Relaxed surfaces of MgRhSb (F-43m)

Miller indices refer to the conventional cell with roughly a = 6.2 Å. A slab's termination, or an adsorbate's site, needn't be the most stable one. Unless it was free, the lattice is the bulk crystal's, which may come from another functional.

A (111) slab (4 Mg, 4 Rh and 4 Sb atoms), relaxed in PBEsol with the first 6 atoms held:
12
Lattice="4.368 0 0 -2.184 3.7828 0 0 0 26.8227" pbc="T T F"
Sb 2.184 1.261 10.736
Rh 0 0 11.628
Mg 0 2.522 12.52
Sb 0 0 14.303
Rh 0 2.522 15.195
Mg 2.184 1.261 16.086
Sb 0 2.522 7.3
Rh 2.184 1.261 8.061
Mg 0 0 8.985
Sb 0 2.522 17.9
Rh 2.184 1.261 18.686
Mg 0 0 19.601

A (110) slab (7 Mg, 7 Rh and 7 Sb atoms), relaxed in PBEsol:
21
Lattice="4.368 0 0 0 6.1773 0 0 0 27.4441" pbc="T T F"
Sb 0 2.988 7.204
Mg 0 6.174 7.154
Rh 2.184 1.596 7.327
Rh 0 4.619 9.28
Sb 2.184 0.009 9.369
Mg 2.184 3.1 9.405
Sb 0 3.11 11.534
Mg 0 6.174 11.506
Rh 2.184 1.55 11.574
Mg 2.184 3.116 13.722
Rh 0 4.661 13.722
Sb 2.184 6.165 13.722
Rh 2.184 1.55 15.87
Sb 0 3.11 15.91
Mg 0 6.174 15.938
Mg 2.184 3.1 18.039
Sb 2.184 0.009 18.075
Rh 0 4.619 18.164
Rh 2.184 1.596 20.117
Sb 0 2.988 20.24
Mg 0 6.174 20.29

A (331) slab (10 Mg, 10 Rh and 10 Sb atoms), relaxed in PBEsol with the first 12 atoms held:
30
Lattice="4.368 0 0 2.184 9.5199 0 0 0 27.8031" pbc="T T F"
Sb 4.368 4.008 11.422
Rh 2.184 2.505 11.776
Mg 4.368 1.002 12.13
Sb 2.184 7.516 12.839
Rh 4.368 6.013 13.193
Mg 2.184 4.509 13.547
Sb 2.184 1.503 14.256
Rh 0 0 14.61
Mg 4.368 8.017 14.964
Sb 4.368 5.01 15.673
Rh 2.184 3.507 16.027
Mg 4.368 2.004 16.382
Sb 4.368 2.889 7.289
Rh 2.184 1.557 7.677
Mg 2.184 9.46 7.863
Sb 2.184 6.449 8.643
Rh 4.368 4.982 8.895
Mg 2.184 3.515 9.347
Sb 2.183 0.493 10.025
Rh 2.183 8.489 10.336
Mg 4.368 6.968 10.7
Sb 2.182 8.495 17.091
Rh 4.366 7.011 17.507
Mg 2.183 5.5 17.786
Sb 2.182 2.485 18.529
Rh 4.367 1.006 18.756
Mg 4.367 9.028 19.283
Sb 4.368 5.925 19.931
Rh 2.184 4.521 20.161
Mg 4.367 2.98 20.524

A (100) slab (10 Mg, 10 Rh and 10 Sb atoms), relaxed in PBEsol:
30
Lattice="6.1773 0 0 0 6.1773 0 0 0 29.7833" pbc="T T F"
Rh 1.544 4.633 7.385
Mg 6.132 0.045 8.68
Mg 3.134 3.044 8.68
Sb 0.049 3.139 8.75
Sb 3.04 6.127 8.75
Rh 1.544 1.544 10.226
Rh 4.633 4.633 10.229
Sb 6.176 0.002 11.793
Mg 0.003 3.091 11.792
Sb 3.09 3.086 11.793
Mg 3.086 6.175 11.792
Rh 4.633 1.544 13.341
Rh 1.544 4.633 13.356
Sb 3.089 0 14.892
Mg 6.176 0 14.892
Sb 0 3.089 14.892
Mg 3.09 3.089 14.892
Rh 1.544 1.544 16.427
Rh 4.633 4.633 16.442
Mg 3.086 0.002 17.992
Mg 0.003 3.087 17.992
Sb 3.09 3.091 17.991
Sb 6.176 6.175 17.991
Rh 4.633 1.544 19.555
Rh 1.544 4.633 19.557
Sb 3.04 0.05 21.033
Sb 0.049 3.038 21.033
Mg 3.134 3.134 21.103
Mg 6.132 6.132 21.103
Rh 1.544 1.544 22.398
